Relaxed structures from a DFT study of interstitial H near the interface of Al2O3 on 4H-SiC(0001)

They can include metastable forms and reference structures, such as a clean host or a free molecule. Learned potentials proposed many of the starting structures, and made any amorphous part.

A periodic cell (Al50C75H5O81Si75, charge +1), relaxed in r2SCAN:
286
Lattice="11.0974 0 0 -0.4268 11.0892 0 0.2194 0.2714 24.2736" pbc="T T T"
C 8.174 0.794 0.124
C 10.323 3.079 0.216
C 7.311 3.745 0.212
C 4.277 4.436 0.173
C 6.484 6.653 0.221
C 0.438 8.2 0.212
C 5.585 9.626 0.18
C 0.056 0.085 0.291
C 5.171 1.513 0.312
C 3.43 7.511 0.276
C 8.678 8.909 0.256
C 2.586 10.473 0.283
C 2.208 2.334 0.379
C 1.291 5.237 0.38
C 9.457 5.975 0.423
Si 6.481 0.262 0.806
Si 8.603 2.519 0.791
Si 5.603 3.266 0.839
Si 4.738 6.186 0.765
Si 6.89 8.397 0.791
Si 0.453 1.837 0.881
Si 7.728 5.446 0.904
Si 1.705 7.013 0.873
Si 3.922 9.203 0.902
Si 0.872 9.893 0.886
Si 8.998 10.678 0.853
Si 3.488 1.069 0.981
Si 2.634 4.052 1.004
Si 9.912 7.693 0.99
Si 10.704 4.737 1.054
C 6.466 0.291 2.725
C 8.597 2.516 2.724
C 5.599 3.263 2.747
C 4.734 6.22 2.705
C 6.905 8.432 2.712
C 3.47 1.053 2.825
C 0.487 1.797 2.776
C 2.615 4.02 2.848
C 7.73 5.466 2.788
C 1.75 6.963 2.778
C 9.879 7.7 2.842
C 3.889 9.199 2.776
C 0.913 9.918 2.776
C 9.02 10.66 2.752
C 10.715 4.736 2.883
Si 1.753 0.552 3.416
Si 9.866 1.296 3.392
Si 6.889 2.022 3.364
Si 3.91 2.783 3.433
Si 8.993 4.228 3.431
Si 6.015 4.99 3.386
Si 3.046 5.754 3.417
Si 8.158 7.198 3.408
Si 5.184 7.941 3.358
Si 2.186 8.686 3.414
Si 10.297 9.434 3.417
Si 7.314 10.156 3.376
Si 4.341 10.904 3.412
Si 0.908 3.504 3.459
Si 0.06 6.473 3.462
C 1.758 0.547 5.306
C 9.868 1.292 5.293
C 6.88 2.022 5.275
C 3.9 2.77 5.316
C 0.91 3.501 5.334
C 9.005 4.237 5.318
C 6.018 4.989 5.287
C 3.044 5.735 5.311
C 0.058 6.465 5.338
C 8.157 7.203 5.302
C 5.176 7.941 5.272
C 2.189 8.681 5.309
C 10.298 9.431 5.305
C 7.309 10.153 5.28
C 4.325 10.899 5.301
Si 6.459 0.295 5.914
Si 3.468 1.04 5.925
Si 0.478 1.774 5.935
Si 8.579 2.512 5.924
Si 5.61 3.262 5.917
Si 2.619 4.004 5.937
Si 10.72 4.733 5.942
Si 7.727 5.477 5.923
Si 4.75 6.223 5.925
Si 1.765 6.958 5.947
Si 9.866 7.703 5.928
Si 6.877 8.434 5.921
Si 3.9 9.172 5.926
Si 0.908 9.911 5.933
Si 9.012 10.655 5.918
C 6.448 0.289 7.804
C 3.465 1.038 7.811
C 0.481 1.768 7.821
C 8.575 2.509 7.815
C 5.61 3.262 7.806
C 2.617 3.997 7.825
C 10.721 4.729 7.824
C 7.737 5.479 7.808
C 4.75 6.219 7.82
C 1.764 6.947 7.834
C 9.868 7.701 7.808
C 6.872 8.43 7.816
C 3.895 9.171 7.827
C 0.91 9.901 7.82
C 9.009 10.65 7.806
Si 8.144 0.777 8.437
Si 5.177 1.533 8.423
Si 2.19 2.27 8.445
Si 10.287 2.996 8.433
Si 7.312 3.764 8.445
Si 4.328 4.49 8.44
Si 9.445 5.978 8.437
Si 8.579 8.924 8.441
Si 10.722 11.126 8.44
Si 1.332 5.22 8.459
Si 6.461 6.701 8.456
Si 3.469 7.446 8.463
Si 0.478 8.174 8.452
Si 5.6 9.658 8.471
Si 2.612 10.407 8.454
C 8.124 0.764 10.338
C 5.173 1.542 10.297
C 10.273 2.98 10.316
C 4.324 4.481 10.341
C 9.463 5.988 10.31
C 6.47 6.686 10.349
C 8.575 8.922 10.324
C 10.721 11.11 10.331
C 2.191 2.275 10.359
C 7.318 3.773 10.364
C 1.329 5.203 10.367
C 3.46 7.441 10.37
C 0.486 8.16 10.353
C 5.592 9.65 10.398
C 2.608 10.416 10.362
Si 3.48 1.059 10.949
Si 0.469 1.756 10.909
Si 8.561 2.485 10.88
Si 5.612 3.257 10.921
Si 2.618 3.998 10.946
Si 10.696 4.716 10.947
Si 9.863 7.709 10.949
Si 8.995 10.635 10.922
Si 6.409 0.301 10.985
Si 7.793 5.504 10.996
Si 4.764 6.209 10.952
Si 1.752 6.916 10.971
Si 6.881 8.402 11.008
Si 3.878 9.167 10.977
Si 0.905 9.882 10.957
H 0.479 1.71 12.389
H 4.735 6.177 12.448
O 8.44 2.405 12.544
O 10.59 4.647 12.534
O 6.197 0.424 12.634
O 3.609 1.156 12.625
O 5.588 3.181 12.601
O 2.754 4.019 12.634
O 8.043 5.605 12.639
O 1.825 6.876 12.642
O 9.75 7.867 12.617
O 6.943 8.223 12.611
O 3.755 9.279 12.635
O 0.881 9.697 12.611
O 9.054 10.681 12.572
Al 3.981 2.894 13.548
Al 8.151 7.307 13.501
Al 4.237 10.886 13.511
Al 9.291 4.127 13.614
Al 6.88 2.257 13.67
Al 2.036 8.514 13.665
Al 10.149 9.395 13.702
Al 9.549 1.052 13.753
Al 2.507 5.435 13.917
O 10.275 2.645 14.166
O 10.407 11.083 14.466
O 7.946 0.992 14.599
O 5.05 1.86 14.618
O 7.696 3.671 14.567
O 2.72 10.169 14.616
O 3.899 4.389 14.738
O 2.886 7.093 14.726
O 8.707 8.636 14.707
O 0.488 8.805 14.784
O 1.974 1.68 14.859
O 1.187 4.591 14.947
H 6.239 6.63 14.854
Al 1.059 11.04 14.859
O 9.613 5.367 14.989
O 7.19 6.533 14.983
Al 0.67 2.824 15.055
O 5.18 10.421 15.145
Al 7.821 4.99 15.724
Al 6.63 11.254 15.805
Al 0.041 5.551 15.936
Al 3.83 9.623 16.066
Al 4.671 1.412 16.266
Al 4.382 4.404 16.429
Al 8.247 8.677 16.388
Al 2.821 7.17 16.48
O 0.933 6.924 16.597
Al 0.418 8.674 16.622
O 0.611 10.69 16.628
O 10.953 2.411 16.653
O 6.199 4.379 16.744
O 4.56 7.992 16.791
O 6.338 1.428 16.898
O 2.334 8.884 16.873
O 7.415 10.173 16.947
O 3.474 11.122 17.034
O 3.999 2.803 17.151
O 9.776 8.638 17.205
O 8.826 5.068 17.27
O 3.213 5.552 17.264
Al 0.241 0.954 17.558
O 0.275 4.763 17.608
O 7.347 7.512 17.567
Al 6.816 2.953 17.727
Al 10.016 3.583 17.754
Al 1.936 10.47 17.884
O 8.506 2.64 18.078
Al 5.659 7.817 18.174
Al 8.638 6.48 18.33
O 1.841 1.123 18.384
Al 1.818 5.204 18.4
Al 3.254 2.155 18.618
O 0.62 9.103 18.647
O 9.671 11.277 18.577
Al 7.131 10.378 18.746
O 5.56 9.519 18.856
Al 9.944 9.127 19.039
O 2.332 3.597 19.194
O 10.595 2.694 19.263
Al 9.153 1.514 19.424
O 6.138 3.489 19.367
O 9.821 7.253 19.378
O 2.713 10.037 19.377
O 4.601 1.223 19.475
O 5.405 6.508 19.483
O 7.362 0.864 19.576
O 8.186 9.306 19.607
O 8.129 5.529 19.731
O 1.685 6.467 19.674
Al 4.325 10.502 19.676
Al 1.805 8.438 19.845
Al 6.475 5.139 19.952
Al 0.986 2.876 20.131
Al 5.897 2.084 20.485
O 3.404 8.149 20.597
Al 9.443 6.304 20.904
O 10.206 9.727 20.924
O 1.508 1.397 21.037
Al 4.448 6.915 21.058
O 9.618 1.189 21.214
O 0.677 4.22 21.195
Al 1.516 5.84 21.428
Al 8.524 9.198 21.419
O 4.537 10.348 21.434
Al 11.154 0.285 21.49
O 1.376 9.094 21.527
O 4.41 2.578 21.604
O 3.438 5.49 21.583
O 11.023 6.866 21.719
O 8.29 7.407 21.692
O 7.2 2.364 21.798
O 6.453 5.171 21.776
O 5.749 7.9 21.848
O 9.248 4.713 21.999
Al 3.039 9.353 22.043
O 7.28 10.379 21.963
Al 2.968 1.459 22.135
Al 8.259 0.964 22.393
Al 7.662 3.977 22.526
Al 5.766 9.616 22.494
Al 3.929 4.087 22.621
Al 6.899 6.804 22.572
Al 0.015 8.523 22.55
Al 10.842 4.237 22.741
O 2.764 10.975 23.027
O 0.405 0.344 23.138
O 3.532 8.051 23.118
O 9.38 9.151 23.109
O 2.592 2.84 23.175
O 1.236 5.287 23.22
H 5.364 1.773 23.492
H 9.724 6.298 23.609

A periodic cell (Al50C75H5O81Si75, charge -1), relaxed in r2SCAN:
286
Lattice="11.0974 0 0 -0.4268 11.0892 0 0.2194 0.2714 24.2736" pbc="T T T"
C 8.168 0.781 0.118
C 10.316 3.065 0.212
C 7.306 3.73 0.204
C 4.273 4.426 0.165
C 6.472 6.641 0.213
C 0.423 8.198 0.195
C 5.571 9.614 0.172
C 0.044 0.077 0.291
C 5.165 1.505 0.306
C 3.416 7.506 0.279
C 8.659 8.899 0.261
C 2.578 10.467 0.278
C 2.206 2.324 0.363
C 1.28 5.223 0.365
C 9.449 5.967 0.416
Si 6.473 0.25 0.793
Si 8.597 2.506 0.782
Si 5.599 3.259 0.83
Si 4.728 6.178 0.753
Si 6.877 8.386 0.782
Si 0.45 1.828 0.872
Si 7.72 5.436 0.888
Si 1.688 7.007 0.855
Si 3.911 9.198 0.897
Si 0.863 9.884 0.873
Si 8.987 10.668 0.852
Si 3.481 1.062 0.973
Si 2.629 4.044 0.986
Si 10.694 4.728 1.038
Si 9.902 7.688 0.977
C 6.46 0.289 2.716
C 8.593 2.513 2.717
C 5.595 3.262 2.74
C 4.727 6.218 2.697
C 6.896 8.429 2.705
C 3.466 1.052 2.818
C 0.485 1.796 2.768
C 2.61 4.018 2.835
C 7.724 5.463 2.777
C 1.741 6.959 2.765
C 9.873 7.697 2.833
C 3.882 9.198 2.772
C 0.907 9.917 2.768
C 9.014 10.659 2.75
C 10.71 4.732 2.871
Si 1.749 0.551 3.408
Si 9.863 1.296 3.385
Si 6.885 2.021 3.355
Si 3.906 2.784 3.425
Si 0.904 3.505 3.45
Si 8.989 4.228 3.422
Si 6.01 4.989 3.377
Si 3.039 5.752 3.404
Si 8.152 7.196 3.396
Si 5.177 7.94 3.35
Si 2.179 8.684 3.402
Si 10.292 9.432 3.408
Si 7.308 10.154 3.368
Si 4.336 10.904 3.405
Si 0.052 6.47 3.451
C 1.756 0.553 5.297
C 9.867 1.299 5.286
C 6.879 2.028 5.265
C 3.898 2.776 5.308
C 0.909 3.507 5.325
C 9.004 4.243 5.308
C 6.016 4.994 5.277
C 3.04 5.739 5.298
C 0.054 6.468 5.326
C 8.153 7.207 5.289
C 5.172 7.946 5.261
C 2.184 8.684 5.296
C 10.296 9.435 5.294
C 7.305 10.159 5.269
C 4.322 10.905 5.291
Si 6.456 0.303 5.905
Si 3.466 1.048 5.92
Si 0.478 1.782 5.931
Si 8.578 2.521 5.919
Si 5.61 3.269 5.913
Si 2.618 4.011 5.933
Si 10.718 4.74 5.939
Si 7.725 5.484 5.917
Si 4.747 6.228 5.917
Si 1.761 6.962 5.938
Si 9.863 7.708 5.919
Si 6.874 8.439 5.909
Si 3.895 9.177 5.915
Si 0.906 9.916 5.924
Si 9.01 10.661 5.909
C 6.447 0.303 7.787
C 3.466 1.053 7.802
C 0.485 1.783 7.813
C 8.576 2.524 7.805
C 5.614 3.277 7.8
C 2.62 4.009 7.817
C 10.722 4.741 7.819
C 7.737 5.492 7.797
C 4.749 6.23 7.805
C 1.762 6.956 7.82
C 9.865 7.712 7.792
C 6.872 8.442 7.795
C 3.891 9.182 7.808
C 0.911 9.911 7.805
C 9.009 10.663 7.79
Si 8.143 0.792 8.426
Si 5.18 1.548 8.421
Si 2.197 2.285 8.45
Si 10.287 3.008 8.433
Si 4.33 4.504 8.44
Si 9.443 5.994 8.437
Si 6.46 6.717 8.448
Si 0.475 8.184 8.442
Si 8.579 8.937 8.431
Si 2.613 10.422 8.447
Si 10.725 11.139 8.428
Si 7.317 3.782 8.452
Si 1.336 5.231 8.459
Si 3.468 7.458 8.451
Si 5.599 9.67 8.452
C 8.123 0.785 10.311
C 5.181 1.565 10.289
C 10.277 2.996 10.312
C 4.333 4.501 10.335
C 9.461 6.011 10.303
C 6.467 6.714 10.329
C 3.459 7.457 10.345
C 0.481 8.175 10.328
C 8.574 8.945 10.306
C 2.612 10.438 10.347
C 10.728 11.128 10.308
C 2.204 2.297 10.361
C 7.331 3.803 10.368
C 1.336 5.218 10.363
C 5.589 9.667 10.353
Si 0.48 1.771 10.902
Si 8.561 2.499 10.89
Si 5.628 3.279 10.922
Si 10.694 4.74 10.934
Si 4.767 6.235 10.945
Si 0.907 9.892 10.94
Si 8.997 10.662 10.9
Si 6.41 0.307 10.97
Si 3.494 1.08 10.966
Si 2.633 4.021 10.969
Si 7.79 5.556 11.025
Si 1.751 6.939 10.965
Si 9.859 7.733 10.959
Si 6.875 8.433 10.994
Si 3.881 9.181 10.955
H 0.505 1.721 12.375
H 4.743 6.214 12.435
O 8.448 2.38 12.539
O 10.59 4.696 12.517
O 9.06 10.739 12.532
O 6.19 0.371 12.597
O 3.645 1.174 12.634
O 5.623 3.222 12.59
O 8 5.742 12.643
O 1.818 6.913 12.618
O 9.745 7.912 12.607
O 6.908 8.3 12.59
O 3.769 9.281 12.598
O 0.878 9.696 12.575
O 2.801 4.055 12.653
Al 4.246 10.853 13.464
Al 4.055 2.988 13.605
Al 8.105 7.43 13.562
Al 9.553 1.078 13.734
Al 6.922 2.368 13.745
Al 9.397 4.142 13.676
Al 1.965 8.513 13.679
Al 10.144 9.464 13.685
Al 2.573 5.449 13.992
O 10.344 2.644 14.114
O 10.477 11.157 14.381
O 7.781 3.792 14.495
O 7.96 1.037 14.614
O 5.167 1.991 14.635
O 8.678 8.917 14.605
O 2.678 10.183 14.565
O 2.82 7.127 14.726
O 3.986 4.474 14.778
O 0.436 8.81 14.763
O 2.04 1.736 14.875
Al 1.081 11.117 14.882
O 1.265 4.586 14.974
Al 0.707 2.845 15.061
O 9.777 5.231 15.066
O 5.134 10.473 15.081
O 7.643 6.796 15.237
Al 7.928 5.083 15.746
Al 6.659 11.158 15.757
Al 0.131 5.517 16.012
Al 3.774 9.701 16.03
Al 8.147 8.381 16.218
Al 4.742 1.499 16.262
Al 4.607 4.65 16.488
Al 2.778 7.235 16.487
O 10.95 2.427 16.625
O 0.903 6.956 16.616
Al 0.341 8.679 16.59
O 0.56 10.765 16.623
O 6.439 4.196 16.661
O 4.438 8.163 16.744
O 2.234 8.965 16.819
O 6.391 1.318 16.908
O 7.35 9.999 16.875
H 5.349 6.101 16.98
O 3.428 11.222 16.972
O 9.696 8.527 17.141
O 4.142 2.913 17.18
O 8.925 5.06 17.332
O 3.111 5.608 17.266
Al 0.239 1.019 17.612
Al 6.892 2.852 17.704
O 0.339 4.722 17.67
O 7.335 7.468 17.71
Al 10.042 3.579 17.767
Al 1.908 10.504 17.844
Al 5.57 7.531 17.968
O 8.567 2.578 18.113
O 1.871 1.17 18.392
Al 1.86 5.192 18.441
Al 8.647 6.471 18.36
Al 3.328 2.176 18.567
O 0.561 9.105 18.633
O 9.705 11.195 18.571
Al 7.044 10.219 18.659
Al 9.881 9.116 18.95
O 5.501 9.383 18.854
O 10.678 2.558 19.207
O 2.406 3.591 19.234
O 2.689 10.009 19.324
Al 9.149 1.397 19.399
O 6.196 3.423 19.354
O 9.812 7.258 19.416
O 7.351 0.762 19.54
O 4.608 1.168 19.466
O 5.351 6.398 19.525
O 8.184 9.319 19.616
Al 4.319 10.42 19.637
O 1.663 6.461 19.704
O 8.138 5.501 19.77
Al 1.763 8.446 19.822
Al 6.48 5.082 19.941
Al 1.045 2.821 20.098
Al 5.939 2.001 20.432
O 3.356 8.134 20.612
Al 9.43 6.296 20.913
O 1.526 1.355 21.05
Al 4.423 6.89 21.004
O 10.197 9.687 20.981
O 9.618 1.145 21.2
O 0.674 4.17 21.174
Al 1.498 5.818 21.425
Al 8.502 9.177 21.398
O 4.51 10.324 21.421
Al 11.165 0.252 21.483
O 1.359 9.125 21.517
O 4.436 2.552 21.594
O 3.416 5.48 21.603
O 11.011 6.85 21.743
O 8.27 7.389 21.712
O 7.211 2.316 21.79
O 6.449 5.118 21.786
O 5.708 7.863 21.854
O 9.25 4.681 22.013
Al 3.022 9.335 22.028
O 7.26 10.348 21.976
Al 3.006 1.438 22.107
Al 8.262 0.925 22.378
Al 7.662 3.938 22.508
Al -0.023 8.543 22.505
Al 5.739 9.584 22.474
Al 3.948 4.067 22.594
Al 6.868 6.769 22.553
Al 10.843 4.188 22.717
O 2.764 10.966 23.033
O 0.373 0.345 23.142
O 3.509 8.067 23.135
O 9.347 9.14 23.125
O 2.613 2.814 23.163
O 1.221 5.247 23.212
H 5.359 1.77 23.486
H 9.725 6.287 23.603

A periodic cell (Al50C75H5O81Si75, net moment 1 μB), relaxed in r2SCAN:
286
Lattice="11.0974 0 0 -0.4268 11.0892 0 0.2194 0.2714 24.2736" pbc="T T T"
C 8.169 0.78 0.116
C 10.316 3.063 0.209
C 7.306 3.73 0.201
C 4.272 4.429 0.163
C 6.471 6.643 0.21
C 0.419 8.197 0.193
C 5.57 9.616 0.17
C 0.043 0.078 0.276
C 5.166 1.507 0.303
C 3.41 7.514 0.274
C 8.658 8.897 0.258
C 2.573 10.474 0.268
C 2.206 2.328 0.354
C 1.276 5.221 0.354
C 9.447 5.965 0.414
Si 6.476 0.25 0.792
Si 8.598 2.504 0.781
Si 5.603 3.26 0.83
Si 4.731 6.177 0.755
Si 6.875 8.384 0.783
Si 0.454 1.83 0.872
Si 7.719 5.434 0.887
Si 1.688 7.004 0.856
Si 3.915 9.201 0.901
Si 0.866 9.877 0.874
Si 8.985 10.663 0.854
Si 3.486 1.064 0.973
Si 2.635 4.044 0.986
Si 10.692 4.722 1.038
Si 9.902 7.682 0.977
C 6.46 0.29 2.714
C 8.592 2.514 2.715
C 5.594 3.263 2.738
C 4.724 6.22 2.695
C 6.894 8.431 2.705
C 9.015 10.66 2.749
C 3.465 1.054 2.816
C 0.484 1.796 2.766
C 2.608 4.019 2.833
C 7.723 5.463 2.776
C 1.739 6.959 2.764
C 9.872 7.697 2.831
C 3.88 9.2 2.771
C 0.905 9.918 2.763
C 10.708 4.732 2.869
Si 1.75 0.552 3.409
Si 9.862 1.296 3.385
Si 6.886 2.022 3.356
Si 3.907 2.784 3.426
Si 8.988 4.227 3.423
Si 6.011 4.989 3.379
Si 3.039 5.752 3.408
Si 8.15 7.195 3.397
Si 5.177 7.941 3.354
Si 2.179 8.683 3.404
Si 10.291 9.431 3.409
Si 7.307 10.154 3.369
Si 4.338 10.906 3.407
Si 0.903 3.504 3.451
Si 0.05 6.468 3.452
C 1.755 0.554 5.296
C 9.866 1.3 5.284
C 6.877 2.03 5.264
C 3.897 2.778 5.307
C 0.908 3.508 5.325
C 9.002 4.244 5.307
C 6.014 4.996 5.276
C 3.038 5.74 5.299
C 0.052 6.469 5.325
C 8.152 7.208 5.287
C 5.17 7.947 5.261
C 2.183 8.685 5.293
C 10.294 9.436 5.293
C 7.304 10.161 5.267
C 4.321 10.907 5.29
Si 6.454 0.305 5.906
Si 3.464 1.049 5.922
Si 0.476 1.784 5.933
Si 8.576 2.523 5.92
Si 5.608 3.271 5.915
Si 2.615 4.012 5.936
Si 10.715 4.741 5.94
Si 7.723 5.486 5.918
Si 4.745 6.23 5.92
Si 1.758 6.963 5.94
Si 9.86 7.709 5.92
Si 6.873 8.441 5.911
Si 3.893 9.179 5.917
Si 0.904 9.918 5.926
Si 9.008 10.664 5.91
C 6.446 0.303 7.786
C 3.465 1.053 7.801
C 0.485 1.783 7.813
C 8.575 2.524 7.805
C 5.613 3.278 7.8
C 2.618 4.01 7.817
C 10.721 4.741 7.819
C 7.736 5.492 7.797
C 4.748 6.231 7.805
C 1.761 6.956 7.819
C 9.864 7.713 7.791
C 6.872 8.443 7.794
C 3.89 9.182 7.806
C 0.91 9.912 7.804
C 9.009 10.664 7.789
Si 8.141 0.794 8.429
Si 5.177 1.55 8.424
Si 10.285 3.009 8.436
Si 4.328 4.505 8.444
Si 9.44 5.996 8.439
Si 0.472 8.186 8.445
Si 8.576 8.94 8.433
Si 10.723 11.142 8.431
Si 2.195 2.287 8.454
Si 7.315 3.784 8.456
Si 1.333 5.232 8.463
Si 6.457 6.719 8.45
Si 3.465 7.46 8.454
Si 5.596 9.672 8.453
Si 2.611 10.424 8.45
C 8.122 0.785 10.311
C 5.18 1.565 10.289
C 10.277 2.996 10.313
C 4.332 4.501 10.336
C 9.459 6.013 10.303
C 6.465 6.716 10.327
C 3.458 7.457 10.345
C 0.481 8.175 10.327
C 8.573 8.946 10.305
C 2.612 10.438 10.346
C 10.728 11.129 10.308
C 2.204 2.297 10.362
C 7.33 3.805 10.368
C 1.335 5.218 10.364
C 5.588 9.667 10.35
Si 0.481 1.77 10.907
Si 8.562 2.499 10.896
Si 5.628 3.278 10.929
Si 10.694 4.739 10.937
Si 0.909 9.891 10.945
Si 8.999 10.662 10.905
Si 6.412 0.305 10.974
Si 3.496 1.078 10.972
Si 2.633 4.02 10.974
Si 7.789 5.556 11.03
Si 4.767 6.234 10.95
Si 1.751 6.939 10.97
Si 9.86 7.732 10.963
Si 6.876 8.433 10.996
Si 3.882 9.179 10.959
H 0.508 1.721 12.379
H 4.745 6.216 12.438
O 8.448 2.38 12.541
O 10.584 4.699 12.517
O 9.061 10.74 12.534
O 6.19 0.366 12.597
O 3.645 1.171 12.635
O 5.622 3.221 12.592
O 7.994 5.75 12.643
O 1.816 6.913 12.619
O 9.744 7.913 12.607
O 6.905 8.303 12.591
O 3.773 9.281 12.598
O 0.88 9.693 12.576
O 2.8 4.053 12.655
Al 4.247 10.85 13.469
Al 4.052 2.986 13.613
Al 8.102 7.433 13.566
Al 9.556 1.076 13.741
Al 9.403 4.139 13.686
Al 1.961 8.509 13.686
Al 10.146 9.463 13.692
Al 6.923 2.372 13.753
Al 2.575 5.446 13.999
O 10.351 2.643 14.113
O 10.485 11.157 14.379
O 7.785 3.795 14.495
O 7.961 1.038 14.616
O 5.171 1.991 14.636
O 8.676 8.92 14.605
O 2.678 10.181 14.566
O 2.82 7.126 14.727
O 3.987 4.473 14.778
O 0.434 8.8 14.764
O 2.049 1.742 14.872
Al 1.088 11.125 14.884
O 1.265 4.587 14.975
Al 0.712 2.847 15.064
O 9.779 5.233 15.069
O 5.134 10.475 15.085
O 7.644 6.798 15.239
Al 7.928 5.086 15.747
Al 6.661 11.157 15.758
Al 0.133 5.519 16.014
Al 3.774 9.702 16.034
Al 8.147 8.382 16.218
Al 4.745 1.496 16.262
Al 4.61 4.65 16.487
Al 2.782 7.234 16.488
O 10.952 2.425 16.625
O 0.908 6.954 16.623
Al 0.345 8.676 16.589
O 0.564 10.767 16.623
O 6.441 4.197 16.658
O 4.44 8.165 16.743
O 2.235 8.965 16.822
O 6.392 1.315 16.911
O 7.353 9.999 16.877
H 5.354 6.102 16.973
O 3.428 11.222 16.977
O 9.698 8.526 17.138
O 4.145 2.913 17.178
O 8.924 5.058 17.334
O 3.116 5.608 17.265
Al 0.24 1.017 17.611
Al 6.896 2.853 17.697
O 0.339 4.719 17.67
O 7.339 7.468 17.712
Al 10.042 3.577 17.766
Al 1.908 10.503 17.847
Al 5.574 7.526 17.958
O 8.569 2.573 18.11
O 1.87 1.171 18.398
Al 1.862 5.191 18.434
Al 8.65 6.47 18.359
Al 3.329 2.178 18.562
O 0.56 9.108 18.634
O 9.711 11.192 18.577
Al 7.042 10.219 18.657
Al 9.879 9.116 18.939
O 5.501 9.383 18.858
O 10.676 2.558 19.21
O 2.411 3.592 19.233
O 2.688 10.008 19.329
Al 9.153 1.398 19.397
O 6.201 3.42 19.351
O 9.813 7.26 19.417
O 7.351 0.763 19.547
O 4.606 1.17 19.469
O 5.354 6.394 19.518
O 8.186 9.323 19.615
Al 4.318 10.424 19.632
O 1.663 6.46 19.7
O 8.14 5.502 19.772
Al 1.762 8.443 19.817
Al 6.483 5.078 19.933
Al 1.049 2.817 20.09
Al 5.95 1.995 20.421
O 3.351 8.128 20.615
Al 9.429 6.295 20.909
Al 4.425 6.884 20.988
O 10.197 9.679 20.995
O 1.528 1.354 21.053
O 9.622 1.141 21.202
O 0.682 4.164 21.174
Al 1.501 5.815 21.414
Al 8.497 9.175 21.392
O 4.504 10.325 21.422
Al 11.169 0.248 21.473
O 1.358 9.127 21.518
O 4.442 2.553 21.597
O 3.417 5.481 21.603
O 11.012 6.843 21.746
O 8.27 7.389 21.715
O 7.213 2.314 21.791
O 6.446 5.115 21.784
O 5.699 7.86 21.855
O 9.25 4.679 22.014
Al 3.022 9.333 22.017
O 7.258 10.344 21.978
Al 3.015 1.441 22.096
Al 8.261 0.922 22.369
Al 7.662 3.937 22.501
Al 6.865 6.766 22.546
Al -0.03 8.541 22.491
Al 5.736 9.582 22.467
Al 3.956 4.069 22.585
Al 10.842 4.183 22.707
O 2.759 10.967 23.037
O 0.37 0.348 23.142
O 3.505 8.076 23.142
O 9.342 9.139 23.13
O 2.616 2.813 23.164
O 1.222 5.244 23.213
H 5.36 1.773 23.483
H 9.722 6.286 23.6
